Relaxed point defects in CdP2 (P43212)

Each is one defect in a periodic cell, named by the atoms that it adds and removes. Nearby atoms may have rearranged, and its site needn't be the most stable one. Unless it was free, the lattice is the bulk crystal's, which may come from another functional.

Mg in place of one P atom (Cd32MgP63, charge -3), relaxed in r2SCAN:
96
Lattice="10.6356 0 0 0 10.6356 0 0 0 19.8375" pbc="T T T"
Cd 3.339 0.764 0.943
Cd 8.634 0.775 0.933
Cd 3.315 6.096 0.948
Cd 8.643 6.083 0.941
P 1.518 4.255 1.284
P 6.849 4.259 1.292
P 1.529 9.572 1.283
P 6.824 9.578 1.285
P 2.549 2.744 2.434
P 7.866 8.068 2.436
P 7.874 2.75 2.453
P 5.213 5.159 2.474
P 10.532 5.158 2.479
P 2.541 8.067 2.459
P 5.21 10.472 2.501
P 10.533 10.481 2.469
P 4.167 3.657 3.643
P 9.484 8.983 3.645
P 9.498 3.661 3.66
P 4.166 8.974 3.67
Cd 0.672 1.823 3.985
Cd 5.972 1.827 3.988
Cd 0.646 7.134 3.988
Cd 5.98 7.142 3.971
Cd 3.436 4.622 5.901
Cd 8.769 4.664 5.903
Cd 3.463 9.937 5.946
Cd 8.771 9.973 5.907
P 1.63 1.125 6.241
P 6.914 1.139 6.246
P 1.62 6.436 6.233
P 6.919 6.459 6.235
P 0.111 0.113 7.403
P 5.422 0.106 7.438
P 7.803 2.796 7.416
P 0.111 5.417 7.403
P 5.397 5.439 7.397
P 7.829 8.087 7.433
P 2.522 2.749 7.45
P 2.493 8.076 7.475
P 1.005 3.78 8.596
P 6.295 3.809 8.591
P 6.335 9.108 8.616
P 1.031 9.165 8.647
Cd 9.758 1.98 8.936
Cd 9.84 7.352 8.923
Cd 4.468 1.963 9.033
Cd 4.485 7.328 8.967
Cd 2.029 4.5 10.831
Cd 7.284 4.585 10.827
Cd 7.283 9.867 10.882
P 8.991 1.081 11.13
Cd 1.722 9.763 11.101
P 3.849 6.341 11.226
P 9.106 6.417 11.17
P 3.677 0.987 11.255
P 7.973 2.609 12.299
P 0.086 5.427 12.301
P 5.366 0.153 12.397
P 2.898 2.684 12.415
P 5.489 5.497 12.432
P 2.765 7.791 12.392
P 8.165 7.931 12.409
Mg 0.124 0.632 12.763
P 6.459 1.637 13.559
P 1.169 6.812 13.553
P 6.514 7.021 13.585
Cd 9.819 3.552 13.836
Cd 10.264 8.857 13.82
Cd 4.778 3.526 13.942
Cd 4.635 8.805 13.894
P 1.431 2.32 13.984
Cd 7.283 0.576 15.743
Cd 1.837 0.629 15.816
Cd 1.866 5.851 15.8
Cd 7.172 6.013 15.845
P 9.094 9.391 16.138
P 3.735 4.116 16.227
P 8.98 4.167 16.178
P 3.685 9.476 16.176
P 8.104 2.499 17.343
P 10.509 5.164 17.335
P 2.77 7.816 17.336
P 5.237 10.49 17.305
P 5.22 5.197 17.375
P 8.124 7.836 17.431
P 10.522 10.486 17.359
P 2.848 2.493 17.451
P 9.607 1.484 18.526
P 4.268 6.819 18.539
P 4.377 1.467 18.569
P 9.638 6.779 18.56
Cd 0.82 3.283 18.86
Cd 6.184 3.296 18.868
Cd 0.822 8.597 18.862
Cd 6.126 8.598 18.864

Mg in place of one P atom (Cd32MgP63, charge -1), relaxed in r2SCAN:
96
Lattice="10.6356 0 0 0 10.6356 0 0 0 19.8375" pbc="T T T"
Cd 3.337 6.153 0.939
Cd 3.373 0.864 0.993
Cd 8.653 0.861 0.983
Cd 8.696 6.17 0.995
P 1.53 4.327 1.305
P 6.903 4.314 1.272
P 1.548 9.671 1.266
P 6.851 9.657 1.303
P 5.271 5.25 2.419
P 2.593 8.153 2.402
P 2.607 2.847 2.469
P 7.898 2.822 2.497
P 10.567 5.234 2.533
P 7.909 8.164 2.47
P 5.251 10.557 2.533
P 10.56 10.566 2.472
P 4.245 3.784 3.623
P 4.219 9.007 3.63
P 9.525 3.733 3.698
P 9.522 9.088 3.664
Cd 0.715 1.891 3.993
Cd 6.038 7.176 3.991
Cd 0.71 7.286 3.956
Cd 6.012 1.915 4.091
Cd 3.475 4.863 5.824
Cd 3.549 9.873 5.917
Cd 8.851 4.704 5.992
Cd 8.878 10.013 5.99
P 1.747 1.056 6.146
P 1.643 6.623 6.189
P 7.019 1.155 6.322
P 6.959 6.471 6.262
P 3.142 2.536 6.922
P 5.463 5.44 7.433
P 0.163 5.599 7.388
P 5.492 0.093 7.453
P 0.196 0.259 7.483
P 7.932 2.776 7.542
P 2.551 8.126 7.499
P 7.887 8.081 7.454
Mg 1.317 3.595 8.062
P 6.371 3.808 8.639
P 6.364 9.083 8.606
P 1.029 9.188 8.628
Cd 4.537 1.978 8.994
Cd 4.505 7.274 9.031
Cd 9.846 7.343 8.977
Cd 9.917 2.066 9.226
Cd 1.054 3.769 10.814
Cd 7.283 4.493 10.908
Cd 1.948 9.78 10.914
Cd 7.201 9.767 10.898
P 3.716 1.036 11.231
P 3.676 6.169 11.17
P 9.055 6.364 11.236
P 9.036 0.915 11.308
P 2.727 7.736 12.32
P 5.331 0.121 12.426
P 2.675 2.528 12.423
P 8.017 2.472 12.413
P 5.359 5.419 12.39
P 8.011 7.847 12.428
P 0.062 0.063 12.483
P 10.603 5.421 12.465
P 1.079 1.584 13.64
P 6.373 1.611 13.608
P 1.109 6.886 13.569
P 6.38 6.919 13.585
Cd 4.596 3.494 13.904
Cd 4.552 8.742 13.881
Cd 9.878 3.418 13.962
Cd 9.939 8.712 13.957
Cd 7.144 0.661 15.838
Cd 1.827 5.976 15.833
Cd 7.14 5.999 15.833
Cd 1.835 0.663 15.879
P 3.668 4.173 16.187
P 8.975 4.189 16.202
P 3.673 9.495 16.17
P 8.984 9.492 16.194
P 5.175 5.21 17.34
P 5.175 10.523 17.345
P 8.084 2.55 17.379
P 2.774 2.556 17.399
P 10.493 5.212 17.354
P 2.769 7.871 17.363
P 8.085 7.87 17.395
P 10.485 10.53 17.357
P 4.293 1.523 18.544
P 9.592 1.528 18.546
P 4.281 6.845 18.524
P 9.607 6.846 18.549
Cd 0.8 3.339 18.902
Cd 6.131 3.34 18.884
Cd 0.813 8.659 18.881
Cd 6.117 8.66 18.903

Mg in place of one P atom (Cd32MgP63, charge +1), relaxed in r2SCAN:
96
Lattice="10.6356 0 0 0 10.6356 0 0 0 19.8375" pbc="T T T"
Cd 3.334 0.812 0.975
Cd 8.653 0.823 0.965
Cd 3.339 6.129 0.972
Cd 8.658 6.139 0.961
P 1.521 4.304 1.296
P 6.85 4.305 1.309
P 1.521 9.613 1.302
P 6.847 9.616 1.298
P 2.553 2.793 2.454
P 7.88 2.792 2.466
P 5.217 5.192 2.5
P 10.535 5.2 2.493
P 2.556 8.103 2.462
P 7.881 8.108 2.46
P 5.216 10.501 2.493
P 10.532 10.513 2.497
P 4.177 3.686 3.654
P 9.506 3.694 3.656
P 4.182 8.999 3.655
P 9.497 9.01 3.662
Cd 5.98 1.849 3.976
Cd 0.673 1.858 3.983
Cd 0.666 7.174 3.988
Cd 5.992 7.172 3.982
Cd 3.447 4.637 5.898
Cd 8.757 4.677 5.872
Cd 3.453 9.966 5.888
Cd 8.744 9.966 5.9
P 1.631 1.145 6.237
P 6.902 1.135 6.239
P 1.597 6.444 6.249
P 6.923 6.469 6.243
P 0.107 0.126 7.377
P 5.4 0.108 7.414
P 7.806 2.794 7.376
P 0.095 5.415 7.415
P 5.419 5.423 7.397
P 2.485 8.081 7.426
P 2.518 2.763 7.453
P 7.808 8.086 7.451
P 0.997 3.788 8.611
P 6.341 3.818 8.598
P 0.957 9.12 8.581
P 6.26 9.084 8.587
Cd 4.512 2.016 8.944
Cd 9.758 2.012 8.85
Cd 4.446 7.265 8.917
Cd 9.767 7.28 8.942
Cd 2.467 9.647 10.536
P 8.833 0.97 10.943
Cd 1.959 4.469 10.871
Cd 7.293 4.503 10.873
Cd 7.119 9.762 10.851
P 3.841 1.059 11.237
P 3.775 6.339 11.218
P 9.107 6.345 11.224
Mg 0.011 0.192 12.311
P 8.107 2.499 12.3
P 2.76 2.525 12.418
P 0.085 5.413 12.41
P 5.412 5.454 12.408
P 2.774 7.86 12.396
P 8.073 7.862 12.385
P 5.392 0.124 12.481
P 6.495 1.648 13.553
P 1.169 6.889 13.562
P 6.441 6.942 13.593
P 1.291 1.643 13.762
Cd 10.018 3.361 13.907
Cd 4.673 3.469 13.917
Cd 4.642 8.775 13.987
Cd 9.856 8.385 14.206
Cd 7.139 0.724 15.84
Cd 7.173 5.964 15.839
Cd 1.896 5.965 15.866
Cd 1.933 0.695 15.977
P 9.024 4.165 16.139
P 3.723 4.154 16.197
P 3.707 9.49 16.229
P 8.99 9.554 16.225
P 10.519 5.205 17.313
P 8.125 2.567 17.369
P 5.223 5.205 17.352
P 2.806 7.856 17.403
P 8.115 7.869 17.372
P 5.227 10.522 17.374
P 10.536 10.532 17.375
P 2.848 2.573 17.468
P 9.622 1.528 18.545
P 9.62 6.82 18.524
P 4.362 1.519 18.592
P 4.317 6.818 18.556
Cd 0.816 3.345 18.888
Cd 6.177 3.339 18.9
Cd 0.823 8.624 18.901
Cd 6.142 8.63 18.903

Mg in place of one P atom (Cd32MgP63, charge -2, atomic moments summing to 0.4 μB), relaxed in r2SCAN:
96
Lattice="10.6356 0 0 0 10.6356 0 0 0 19.8375" pbc="T T T"
Cd 8.642 0.787 0.931
Cd 3.321 6.104 0.943
Cd 8.656 6.106 0.949
Cd 3.34 0.777 0.952
P 1.508 4.265 1.289
P 6.845 4.271 1.299
P 1.518 9.58 1.283
P 6.824 9.584 1.289
P 2.55 2.76 2.446
P 7.876 2.761 2.458
P 5.208 5.165 2.485
P 10.528 5.163 2.499
P 2.547 8.079 2.457
P 7.869 8.083 2.451
P 5.206 10.472 2.505
P 10.526 10.485 2.48
P 4.169 3.664 3.651
P 9.494 3.662 3.667
P 4.165 8.976 3.672
P 9.486 8.991 3.657
Cd 0.672 1.823 3.993
Cd 5.976 1.827 3.989
Cd 0.66 7.149 3.998
Cd 5.98 7.144 3.984
Cd 3.444 4.626 5.907
Cd 8.765 4.653 5.91
Cd 3.458 9.936 5.941
Cd 8.769 9.967 5.919
P 1.623 1.12 6.245
P 6.909 1.134 6.246
P 1.622 6.443 6.24
P 6.919 6.452 6.24
P 0.11 0.105 7.411
P 5.415 0.11 7.435
P 2.518 2.748 7.443
P 7.799 2.784 7.416
P 0.108 5.423 7.403
P 5.402 5.431 7.402
P 7.817 8.082 7.438
P 2.495 8.075 7.469
P 1.003 3.787 8.593
P 6.299 3.804 8.6
P 6.32 9.109 8.613
P 1.031 9.157 8.654
Cd 9.755 1.983 8.935
Cd 9.829 7.351 8.927
Cd 4.456 1.962 9.041
Cd 4.477 7.315 8.97
Cd 2.023 4.494 10.836
Cd 7.295 4.582 10.833
Cd 7.27 9.868 10.877
P 8.983 1.077 11.122
Cd 1.725 9.737 11.123
P 3.85 6.328 11.23
P 9.109 6.417 11.175
P 3.665 0.978 11.264
P 7.976 2.602 12.3
P 0.086 5.422 12.305
P 5.362 0.149 12.401
P 2.879 2.676 12.423
P 5.493 5.485 12.429
P 2.772 7.776 12.404
P 8.156 7.932 12.402
Mg 0.125 0.651 12.747
P 6.455 1.637 13.557
P 1.172 6.804 13.56
P 6.513 7.014 13.578
Cd 9.807 3.558 13.84
Cd 10.261 8.849 13.786
Cd 4.768 3.521 13.937
Cd 4.644 8.801 13.897
P 1.419 2.327 13.999
Cd 7.26 0.59 15.75
Cd 1.87 0.656 15.829
Cd 1.872 5.858 15.81
Cd 7.171 6.017 15.837
P 9.09 9.41 16.116
P 3.74 4.12 16.227
P 8.98 4.176 16.178
P 3.697 9.484 16.175
P 8.107 2.509 17.34
P 10.506 5.173 17.335
P 2.789 7.827 17.338
P 5.239 10.499 17.313
P 10.527 10.494 17.328
P 5.228 5.198 17.368
P 8.132 7.856 17.4
P 2.858 2.509 17.466
P 9.613 1.484 18.515
P 4.288 6.821 18.538
P 9.635 6.8 18.549
P 4.384 1.476 18.579
Cd 0.832 8.617 18.843
Cd 0.82 3.294 18.856
Cd 6.191 3.307 18.868
Cd 6.142 8.614 18.854

Mg in place of one P atom (Cd32MgP63, charge +3), relaxed in r2SCAN:
96
Lattice="10.6356 0 0 0 10.6356 0 0 0 19.8375" pbc="T T T"
Cd 3.365 0.803 0.934
Cd 8.688 0.798 0.944
Cd 3.376 6.085 0.956
Cd 8.681 6.111 0.962
P 1.565 4.252 1.325
P 1.54 9.598 1.302
P 6.879 9.609 1.307
P 6.884 4.265 1.364
P 2.632 8.122 2.441
P 2.611 2.759 2.489
P 7.927 2.751 2.506
P 5.242 5.164 2.547
P 10.584 5.158 2.512
P 7.907 8.092 2.47
P 5.26 10.528 2.484
P 10.554 10.481 2.512
P 4.206 3.664 3.715
P 9.572 3.657 3.703
P 4.215 9.038 3.657
P 9.533 8.969 3.68
Cd 0.741 7.159 3.904
Cd 5.981 7.195 3.945
Cd 0.792 1.734 3.977
Cd 6.02 1.835 3.999
Cd 8.483 4.981 5.564
Cd 8.779 9.915 5.89
Cd 3.578 10.032 5.884
Cd 3.517 4.417 6.045
P 7.034 1.178 6.247
P 1.75 6.507 6.282
P 6.783 6.637 6.309
P 1.715 1.186 6.367
Mg 0.099 3.333 6.632
P 10.605 5.819 7.111
P 0.176 0.019 7.368
P 5.48 0.24 7.432
P 7.963 2.881 7.358
P 2.557 8.17 7.428
P 5.434 5.43 7.478
P 7.794 8.168 7.528
P 2.3 2.839 7.716
P 6.453 3.844 8.616
P 1.057 9.115 8.667
P 6.298 9.238 8.657
Cd 9.558 1.58 8.979
Cd 4.495 2.101 8.968
Cd 4.524 7.364 8.993
Cd 9.783 7.391 9.018
Cd 7.322 4.502 10.938
Cd 2.03 9.851 10.93
Cd 7.254 9.799 10.97
P 3.843 1.039 11.227
Cd 2.058 4.51 11.182
P 9.113 6.348 11.222
P 3.808 6.38 11.22
P 9.098 0.981 11.32
P 8.088 2.538 12.428
P 5.427 5.457 12.423
P 8.097 7.847 12.415
P 2.774 7.871 12.41
P 0.13 0.1 12.459
P 5.419 0.141 12.48
P 2.796 2.483 12.45
P 0.068 5.457 12.452
P 1.148 1.609 13.62
P 6.467 1.645 13.627
P 1.154 6.942 13.598
P 6.469 6.94 13.598
Cd 4.679 3.484 13.982
Cd 9.977 3.451 13.978
Cd 4.66 8.778 13.98
Cd 9.973 8.774 13.979
Cd 1.876 0.67 15.884
Cd 7.189 0.684 15.882
Cd 1.871 6.005 15.874
Cd 7.183 5.993 15.873
P 3.711 4.2 16.211
P 9.026 4.188 16.21
P 3.707 9.504 16.215
P 9.016 9.505 16.211
P 2.814 2.567 17.388
P 8.133 2.566 17.407
P 5.221 5.219 17.379
P 10.536 5.219 17.366
P 2.811 7.879 17.407
P 8.123 7.875 17.398
P 5.218 10.539 17.367
P 10.531 10.535 17.363
P 4.326 1.534 18.551
P 9.649 1.53 18.559
P 4.322 6.846 18.569
P 9.632 6.838 18.561
Cd 0.849 3.333 18.878
Cd 6.166 3.339 18.906
Cd 0.828 8.648 18.874
Cd 6.156 8.655 18.884

Mg in place of one P atom (Cd32MgP63, charge +2, atomic moments summing to 0.5 μB), relaxed in r2SCAN:
96
Lattice="10.6356 0 0 0 10.6356 0 0 0 19.8375" pbc="T T T"
Cd 3.366 0.826 0.946
Cd 8.682 0.818 0.959
Cd 3.371 6.099 0.961
Cd 8.679 6.114 0.971
P 1.557 4.268 1.323
P 1.544 9.634 1.286
P 6.876 9.623 1.299
P 6.875 4.273 1.358
P 2.616 8.135 2.414
P 2.609 2.779 2.489
P 7.923 2.771 2.513
P 5.236 5.174 2.542
P 10.583 5.179 2.515
P 7.904 8.104 2.457
P 5.257 10.538 2.483
P 10.553 10.5 2.503
P 4.209 9.037 3.632
P 4.197 3.688 3.727
P 9.564 3.685 3.712
P 9.534 8.979 3.661
Cd 0.759 7.188 3.921
Cd 5.982 7.2 3.941
Cd 0.776 1.768 3.978
Cd 6.009 1.852 4.003
Cd 8.591 5.021 5.649
Cd 8.782 9.913 5.881
Cd 3.56 9.965 5.889
Cd 3.453 4.484 6.05
P 7.028 1.169 6.244
P 1.672 6.501 6.239
P 1.733 1.164 6.341
P 6.794 6.621 6.299
Mg 0.119 3.29 6.74
P 10.623 5.729 7.26
P 0.177 0.025 7.351
P 5.474 0.214 7.415
P 7.96 2.862 7.361
P 2.552 8.122 7.433
P 5.435 5.421 7.468
P 7.792 8.161 7.515
P 2.354 2.794 7.699
P 6.458 3.839 8.614
P 1.059 9.116 8.642
P 6.296 9.222 8.653
Cd 4.523 2.082 8.949
Cd 9.534 1.552 8.976
Cd 4.504 7.347 8.968
Cd 9.781 7.41 9.021
Cd 7.32 4.513 10.929
Cd 2.034 9.846 10.901
Cd 7.256 9.798 10.953
P 3.852 1.036 11.219
Cd 2.065 4.529 11.18
P 3.825 6.386 11.224
P 9.109 6.362 11.23
P 9.1 0.979 11.325
P 2.801 2.485 12.434
P 8.087 2.539 12.425
P 5.431 5.458 12.436
P 2.773 7.87 12.408
P 8.089 7.856 12.423
P 0.139 0.097 12.453
P 5.423 0.137 12.475
P 0.066 5.465 12.454
P 1.156 1.61 13.611
P 6.47 1.64 13.627
P 1.152 6.948 13.604
P 6.47 6.945 13.613
Cd 9.981 3.45 13.97
Cd 4.679 3.477 13.973
Cd 4.658 8.78 13.975
Cd 9.974 8.78 13.975
Cd 1.872 0.669 15.88
Cd 7.187 0.677 15.882
Cd 1.869 5.999 15.873
Cd 7.192 5.99 15.873
P 3.708 4.194 16.203
P 9.028 4.182 16.207
P 3.704 9.501 16.214
P 9.017 9.501 16.211
P 2.814 2.562 17.389
P 8.131 2.561 17.407
P 5.22 5.214 17.367
P 10.537 5.214 17.365
P 2.811 7.872 17.406
P 8.126 7.87 17.404
P 5.215 10.534 17.366
P 10.53 10.533 17.362
P 4.326 1.534 18.55
P 9.646 1.526 18.559
P 4.323 6.836 18.563
P 9.636 6.832 18.563
Cd 0.848 3.331 18.887
Cd 6.166 3.339 18.906
Cd 0.829 8.647 18.882
Cd 6.153 8.65 18.89

Mg in place of one P atom (Cd64MgP127, atomic moments summing to 0.4 μB), relaxed in r2SCAN:
192
Lattice="10.6356 10.6356 0 -10.6356 10.6356 0 0 0 19.8375" pbc="T T T"
Cd 3.321 11.439 0.949
Cd -1.988 6.134 0.955
Cd 3.33 6.128 0.955
Cd -1.994 11.448 0.956
Cd -7.297 11.451 0.979
Cd 8.646 11.451 0.956
Cd -1.989 16.772 0.961
Cd 3.326 16.763 0.962
P -3.801 4.294 1.299
P 1.512 4.299 1.306
P -9.115 9.616 1.304
P -3.801 9.608 1.311
P 1.508 9.603 1.299
P 6.833 9.613 1.296
P -3.795 14.934 1.315
P 1.513 14.927 1.299
P -2.768 2.787 2.459
P 2.543 2.789 2.466
P -0.113 5.196 2.5
P -8.085 8.104 2.463
P -2.766 8.1 2.468
P 2.545 8.098 2.461
P 7.864 8.107 2.461
P -5.424 10.499 2.516
P -0.115 10.504 2.498
P 5.2 10.502 2.487
P -2.767 13.42 2.468
P 2.548 13.416 2.454
P -5.431 15.824 2.502
P -0.113 15.821 2.499
P 5.206 15.822 2.497
P -0.11 21.148 2.498
P -1.146 3.689 3.659
P -6.462 8.991 3.67
P -1.147 9.002 3.669
P 4.17 8.999 3.656
P -6.467 14.319 3.664
P -1.141 14.314 3.665
P 4.171 14.313 3.655
P -1.146 19.639 3.658
Cd 0.663 1.851 4.001
Cd -4.651 7.158 3.995
Cd 0.664 7.162 4.003
Cd 5.979 7.161 3.998
Cd -4.653 12.482 4.004
Cd 0.667 12.475 3.993
Cd 5.977 12.474 3.982
Cd 0.662 17.8 3.991
Cd 3.448 4.636 5.921
Cd -1.871 4.67 5.897
Cd -7.17 9.963 5.916
Cd -1.871 9.958 5.923
Cd 3.447 9.956 5.908
Cd 8.757 9.96 5.911
Cd -1.868 15.264 5.918
Cd 3.454 15.27 5.909
P 6.915 11.768 6.24
P 1.613 17.081 6.249
P 1.609 6.447 6.26
P -3.711 6.469 6.258
P -9.004 11.776 6.256
P -3.709 11.771 6.266
P 1.612 11.767 6.253
P -3.703 17.076 6.251
P 0.11 0.114 7.397
P -5.216 5.424 7.412
P 0.1 5.418 7.422
P 2.506 8.075 7.45
P 7.815 8.073 7.45
P -5.213 10.74 7.433
P 0.107 10.736 7.418
P 5.413 10.734 7.409
P 7.808 13.423 7.397
P -5.21 16.042 7.413
P 0.108 16.05 7.414
P 2.506 18.709 7.447
P 2.512 2.763 7.471
P -2.813 8.083 7.464
P -2.806 13.389 7.466
P 2.514 13.389 7.451
P 0.991 3.788 8.625
P -4.314 9.117 8.631
P 1.005 9.112 8.616
P 6.28 9.081 8.59
P -4.308 14.431 8.626
P 1.007 14.423 8.608
P 6.332 14.442 8.608
P 0.981 19.746 8.593
Cd -0.886 1.993 8.905
Cd 4.46 7.272 8.949
Cd -0.857 17.924 8.95
Cd -6.144 7.296 8.953
Cd -0.832 7.305 8.957
Cd -6.149 12.624 8.979
Cd -0.828 12.611 8.961
Cd 4.499 12.622 8.962
Cd -8.389 9.659 10.723
Cd 7.178 9.823 10.838
Cd 1.99 15.115 10.85
Cd -3.343 4.514 10.875
Cd 1.96 4.48 10.897
Cd -3.34 9.816 10.881
Cd 1.971 9.816 10.874
Cd -3.352 15.143 10.884
P 8.906 11.645 11.049
P 3.784 6.331 11.221
P -1.538 6.362 11.213
P -6.859 11.674 11.248
P -1.528 11.652 11.216
P 3.773 11.66 11.216
P -1.534 16.982 11.213
P 3.799 16.963 11.22
P 8.059 13.18 12.33
Mg 0.122 0.237 12.425
P -5.216 5.439 12.416
P 0.075 5.451 12.407
P 5.423 5.463 12.428
P 2.752 7.844 12.379
P -2.568 7.858 12.39
P -5.22 10.755 12.419
P 0.093 10.754 12.418
P 5.373 10.771 12.44
P -2.564 13.16 12.374
P 2.745 13.167 12.382
P 0.093 16.038 12.381
P -2.551 18.511 12.369
P 2.779 18.45 12.421
P -7.828 13.218 12.453
P -4.188 6.947 13.583
P 1.129 6.94 13.577
P 6.461 6.972 13.58
P -4.171 12.256 13.584
P 1.126 12.262 13.58
P 6.451 12.288 13.552
P 1.172 17.48 13.571
P 1.287 1.86 13.814
Cd -0.69 3.47 13.901
Cd -0.676 8.78 13.926
Cd 4.623 8.783 13.928
Cd -5.932 14.127 13.945
Cd -0.688 14.087 13.919
Cd 4.639 14.1 13.917
Cd -5.976 8.8 13.96
Cd -0.664 19.181 14.041
Cd -3.471 5.989 15.841
Cd 1.857 5.961 15.831
Cd -3.467 11.304 15.847
Cd 1.846 11.305 15.837
Cd 7.159 11.339 15.809
Cd -3.475 16.632 15.834
Cd -8.711 11.367 15.935
Cd 1.872 16.608 15.876
P -1.646 4.179 16.172
P 3.707 4.161 16.213
P -6.935 9.513 16.216
P -1.631 9.493 16.182
P 3.678 9.491 16.182
P 9.017 9.525 16.179
P -1.627 14.823 16.17
P 3.7 14.803 16.185
P -0.133 5.207 17.329
P -0.124 10.528 17.342
P 5.195 10.532 17.324
P 10.533 10.543 17.347
P 5.2 15.844 17.348
P -0.124 15.851 17.342
P -2.533 2.555 17.377
P 5.211 5.222 17.352
P -7.838 7.875 17.391
P -2.527 7.869 17.381
P 2.787 7.862 17.379
P -5.411 10.527 17.377
P -2.519 13.197 17.37
P 2.792 13.184 17.379
P -2.52 18.521 17.37
P -7.788 13.211 17.493
P -1.024 1.522 18.539
P -6.336 6.829 18.549
P -1.02 6.831 18.538
P 4.303 6.844 18.545
P 4.299 12.147 18.537
P -1.022 12.155 18.538
P -1.023 17.479 18.537
P -6.267 12.16 18.602
Cd 0.803 3.346 18.889
Cd -4.49 8.632 18.897
Cd 0.813 8.642 18.878
Cd 6.13 8.662 18.873
Cd -4.459 13.988 18.891
Cd 0.818 13.961 18.881
Cd 6.135 13.958 18.884
Cd 0.818 19.285 18.887
